Relaxed surfaces of PdNb9S16 (P-3m1)

Miller indices refer to the conventional cell with roughly a = 6.7 Å, c = 12.2 Å. A slab's termination, or an adsorbate's site, needn't be the most stable one. Unless it was free, the lattice is the bulk crystal's, which may come from another functional.

A (0001) slab with H added as an adsorbate (1 H, 18 Nb, 2 Pd and 32 S atoms, net moment 0.1 μB), relaxed in RPBE with the first 27 atoms held:
53
Lattice="6.751 0 0 0 11.6979 0 0 0 27.5585" pbc="T T F"
Pd 3.375 5.871 6.457
S 3.375 1.934 7.747
S 0 7.832 7.724
S 0 1.951 7.799
S 1.626 4.839 7.772
S 5.125 4.839 7.772
S 3.375 7.899 7.771
S 1.695 10.738 7.8
S 5.056 10.738 7.8
Nb 0 0.003 9.331
Nb 1.746 2.886 9.336
Nb 5.005 2.886 9.336
Nb 0 5.95 9.316
Nb 3.375 5.867 9.284
Nb 1.621 8.758 9.334
Nb 5.13 8.758 9.334
Nb 3.375 0.06 9.352
S 0 1.946 10.925
S 3.375 1.957 10.934
S 1.709 4.9 10.882
S 5.042 4.9 10.882
S 0 7.808 10.933
S 3.375 7.785 10.889
S 1.677 10.735 10.932
S 5.074 10.735 10.932
Nb 0 0.008 12.524
Nb 3.375 5.861 12.534
S 3.363 3.893 14.109
S 6.74 3.891 14.108
S 1.672 6.839 14.095
S 3.352 9.759 14.114
S 1.657 0.963 14.181
S 5.07 0.958 14.17
S 5.035 6.819 14.18
S 6.74 9.779 14.157
Nb 1.621 2.979 15.716
Nb 5.102 2.97 15.709
Nb 0.046 5.775 15.688
Nb 3.29 5.813 15.707
Nb 1.722 8.79 15.706
Nb 4.99 8.858 15.706
Nb 3.364 11.61 15.739
Nb 6.734 11.694 15.771
S 5.046 6.809 17.161
S 1.737 1.029 17.281
S 4.989 1.028 17.284
S 3.361 3.897 17.263
S 6.735 3.911 17.308
S 1.665 6.819 17.272
S 3.346 9.727 17.331
S 6.738 9.665 17.297
H 5.044 6.805 18.521
Pd 6.739 0.007 18.6

A (0001) slab with H added as an adsorbate (1 H, 18 Nb, 2 Pd and 32 S atoms, net moment 0.1 μB), relaxed in RPBE with the first 27 atoms held:
53
Lattice="6.751 0 0 0 11.6979 0 0 0 27.5585" pbc="T T F"
Pd 3.375 5.871 6.457
S 3.375 1.934 7.747
S 0 7.832 7.724
S 0 1.951 7.799
S 1.626 4.839 7.772
S 5.125 4.839 7.772
S 3.375 7.899 7.771
S 1.695 10.738 7.8
S 5.056 10.738 7.8
Nb 0 0.003 9.331
Nb 1.746 2.886 9.336
Nb 5.005 2.886 9.336
Nb 0 5.95 9.316
Nb 3.375 5.867 9.284
Nb 1.621 8.758 9.334
Nb 5.13 8.758 9.334
Nb 3.375 0.06 9.352
S 0 1.946 10.925
S 3.375 1.957 10.934
S 1.709 4.9 10.882
S 5.042 4.9 10.882
S 0 7.808 10.933
S 3.375 7.785 10.889
S 1.677 10.735 10.932
S 5.074 10.735 10.932
Nb 0 0.008 12.524
Nb 3.375 5.861 12.534
S 5.072 0.983 14.145
S 0.005 3.914 14.134
S 3.372 3.928 14.131
S 1.704 6.829 14.123
S 5.056 6.831 14.124
S 0.011 9.767 14.139
S 3.383 9.761 14.114
S 1.677 0.978 14.151
Nb 6.75 0.004 15.715
Nb 1.635 2.969 15.718
Nb 5.107 2.981 15.712
Nb 0.004 5.82 15.712
Nb 3.379 5.868 15.728
Nb 1.765 8.808 15.707
Nb 5.011 8.805 15.714
Nb 3.37 11.628 15.719
S 1.701 0.989 17.294
S 5.016 1.021 17.264
S 3.367 3.917 17.258
S 6.746 3.929 17.301
S 1.688 6.834 17.257
S 5.071 6.84 17.262
S 0.016 9.69 17.264
S 3.387 9.744 17.316
Pd 6.632 11.63 18.679
H 5.486 10.962 19.486

A (0001) slab with H added as an adsorbate (1 H, 18 Nb, 2 Pd and 32 S atoms, net moment 0.1 μB), relaxed in RPBE with the first 27 atoms held:
53
Lattice="6.751 0 0 0 11.6979 0 0 0 27.5585" pbc="T T F"
Pd 3.375 5.871 6.457
S 3.375 1.934 7.747
S 0 7.832 7.724
S 0 1.951 7.799
S 1.626 4.839 7.772
S 5.125 4.839 7.772
S 3.375 7.899 7.771
S 1.695 10.738 7.8
S 5.056 10.738 7.8
Nb 0 0.003 9.331
Nb 1.746 2.886 9.336
Nb 5.005 2.886 9.336
Nb 0 5.95 9.316
Nb 3.375 5.867 9.284
Nb 1.621 8.758 9.334
Nb 5.13 8.758 9.334
Nb 3.375 0.06 9.352
S 0 1.946 10.925
S 3.375 1.957 10.934
S 1.709 4.9 10.882
S 5.042 4.9 10.882
S 0 7.808 10.933
S 3.375 7.785 10.889
S 1.677 10.735 10.932
S 5.074 10.735 10.932
Nb 0 0.008 12.524
Nb 3.375 5.861 12.534
S 3.426 3.907 14.117
S 6.732 3.9 14.119
S 5.061 6.833 14.135
S 1.715 6.89 14.111
S 3.39 9.769 14.142
S 1.676 0.979 14.179
S 5.09 0.965 14.188
S 0.006 9.791 14.179
Nb 1.64 2.985 15.731
Nb 5.118 2.966 15.733
H 1.698 4.901 15.678
Nb 0.01 5.821 15.715
Nb 3.385 5.866 15.742
Nb 1.753 8.825 15.731
Nb 5.016 8.805 15.732
Nb 0.015 0.013 15.783
Nb 3.377 11.633 15.752
S 1.756 1.045 17.302
S 5.012 1.026 17.298
S 3.408 3.906 17.296
S 6.735 3.924 17.337
S 5.08 6.823 17.275
S 1.693 6.867 17.292
S 0.004 9.677 17.299
S 3.389 9.741 17.339
Pd 0.013 0.006 18.616

A (0001) slab with OH added as an adsorbate (1 H, 18 Nb, 1 O, 2 Pd and 32 S atoms), relaxed in RPBE with the first 27 atoms held:
54
Lattice="6.751 0 0 0 11.6979 0 0 0 27.5585" pbc="T T F"
Pd 3.375 5.871 6.457
S 3.375 1.934 7.747
S 0 7.832 7.724
S 0 1.951 7.799
S 1.626 4.839 7.772
S 5.125 4.839 7.772
S 3.375 7.899 7.771
S 1.695 10.738 7.8
S 5.056 10.738 7.8
Nb 0 0.003 9.331
Nb 1.746 2.886 9.336
Nb 5.005 2.886 9.336
Nb 0 5.95 9.316
Nb 3.375 5.867 9.284
Nb 1.621 8.758 9.334
Nb 5.13 8.758 9.334
Nb 3.375 0.06 9.352
S 0 1.946 10.925
S 3.375 1.957 10.934
S 1.709 4.9 10.882
S 5.042 4.9 10.882
S 0 7.808 10.933
S 3.375 7.785 10.889
S 1.677 10.735 10.932
S 5.074 10.735 10.932
Nb 0 0.008 12.524
Nb 3.375 5.861 12.534
S 0.001 3.912 14.136
S 3.387 3.929 14.141
S 1.697 6.835 14.13
S 5.051 6.827 14.128
S 3.37 9.764 14.122
S 1.677 0.975 14.157
S 5.079 0.975 14.167
S 6.749 9.777 14.151
Nb 1.645 2.979 15.721
Nb 5.132 2.976 15.737
Nb 0.002 5.823 15.715
Nb 3.374 5.871 15.735
Nb 1.745 8.801 15.733
Nb 4.984 8.808 15.717
Nb 3.381 11.622 15.741
Nb 0 0.008 15.758
S 1.729 1.032 17.264
S 5.038 0.996 17.293
S 0.017 3.938 17.316
S 3.386 3.92 17.264
S 1.681 6.833 17.272
S 5.067 6.829 17.264
S 3.372 9.737 17.335
S 6.726 9.7 17.25
Pd 6.664 11.65 18.681
O 0.745 11.144 20.389
H 0.537 10.227 20.641

A (0001) slab with OH added as an adsorbate (1 H, 18 Nb, 1 O, 2 Pd and 32 S atoms, net moment 0.6 μB), relaxed in RPBE with the first 27 atoms held:
54
Lattice="6.751 0 0 0 11.6979 0 0 0 27.5585" pbc="T T F"
Pd 3.375 5.871 6.457
S 3.375 1.934 7.747
S 0 7.832 7.724
S 0 1.951 7.799
S 1.626 4.839 7.772
S 5.125 4.839 7.772
S 3.375 7.899 7.771
S 1.695 10.738 7.8
S 5.056 10.738 7.8
Nb 0 0.003 9.331
Nb 1.746 2.886 9.336
Nb 5.005 2.886 9.336
Nb 0 5.95 9.316
Nb 3.375 5.867 9.284
Nb 1.621 8.758 9.334
Nb 5.13 8.758 9.334
Nb 3.375 0.06 9.352
S 0 1.946 10.925
S 3.375 1.957 10.934
S 1.709 4.9 10.882
S 5.042 4.9 10.882
S 0 7.808 10.933
S 3.375 7.785 10.889
S 1.677 10.735 10.932
S 5.074 10.735 10.932
Nb 0 0.008 12.524
Nb 3.375 5.861 12.534
S 0 3.906 14.129
S 3.375 3.929 14.14
S 1.699 6.831 14.13
S 5.052 6.831 14.13
S 3.375 9.767 14.129
S 1.676 0.97 14.166
S 5.075 0.97 14.166
S 0 9.777 14.155
Nb 1.634 2.983 15.729
Nb 5.117 2.983 15.729
Nb 0 5.812 15.713
Nb 3.375 5.873 15.735
Nb 1.753 8.807 15.726
Nb 4.998 8.807 15.726
Nb 0 0.002 15.776
Nb 3.375 11.62 15.757
S 1.71 1.027 17.274
S 5.041 1.027 17.274
S 0 3.936 17.318
S 3.375 3.926 17.268
S 1.678 6.835 17.262
S 5.073 6.835 17.262
S 0 9.701 17.262
S 3.375 9.731 17.343
Pd 0 0.176 18.701
O 0 11.615 20.658
H 0 0.756 21.156

A (0001) slab (18 Nb, 2 Pd and 32 S atoms), relaxed in RPBE with the first 27 atoms held:
52
Lattice="6.751 0 0 0 11.6979 0 0 0 27.5585" pbc="T T F"
Pd 3.375 5.871 6.457
S 3.375 1.934 7.747
S 0 7.832 7.724
S 0 1.951 7.799
S 1.626 4.839 7.772
S 5.125 4.839 7.772
S 3.375 7.899 7.771
S 1.695 10.738 7.8
S 5.056 10.738 7.8
Nb 0 0.003 9.331
Nb 1.746 2.886 9.336
Nb 5.005 2.886 9.336
Nb 0 5.95 9.316
Nb 3.375 5.867 9.284
Nb 1.621 8.758 9.334
Nb 5.13 8.758 9.334
Nb 3.375 0.06 9.352
S 0 1.946 10.925
S 3.375 1.957 10.934
S 1.709 4.9 10.882
S 5.042 4.9 10.882
S 0 7.808 10.933
S 3.375 7.785 10.889
S 1.677 10.735 10.932
S 5.074 10.735 10.932
Nb 0 0.008 12.524
Nb 3.375 5.861 12.534
S 3.378 3.924 14.134
S 6.75 3.914 14.127
S 1.702 6.834 14.131
S 5.052 6.833 14.127
S 3.377 9.76 14.126
S 1.665 0.969 14.18
S 5.085 0.97 14.178
S 0.001 9.784 14.173
Nb 1.633 2.986 15.722
Nb 5.122 2.98 15.726
Nb -0.001 5.811 15.708
Nb 3.376 5.867 15.731
Nb 1.755 8.813 15.728
Nb 4.998 8.807 15.726
Nb 3.378 11.617 15.744
Nb 0 0.004 15.777
S 1.752 1.033 17.29
S 5.002 1.031 17.292
S 0.002 3.935 17.309
S 3.376 3.919 17.262
S 1.681 6.832 17.26
S 5.07 6.829 17.261
S 0.003 9.668 17.292
S 3.38 9.738 17.336
Pd 0.01 11.695 18.604
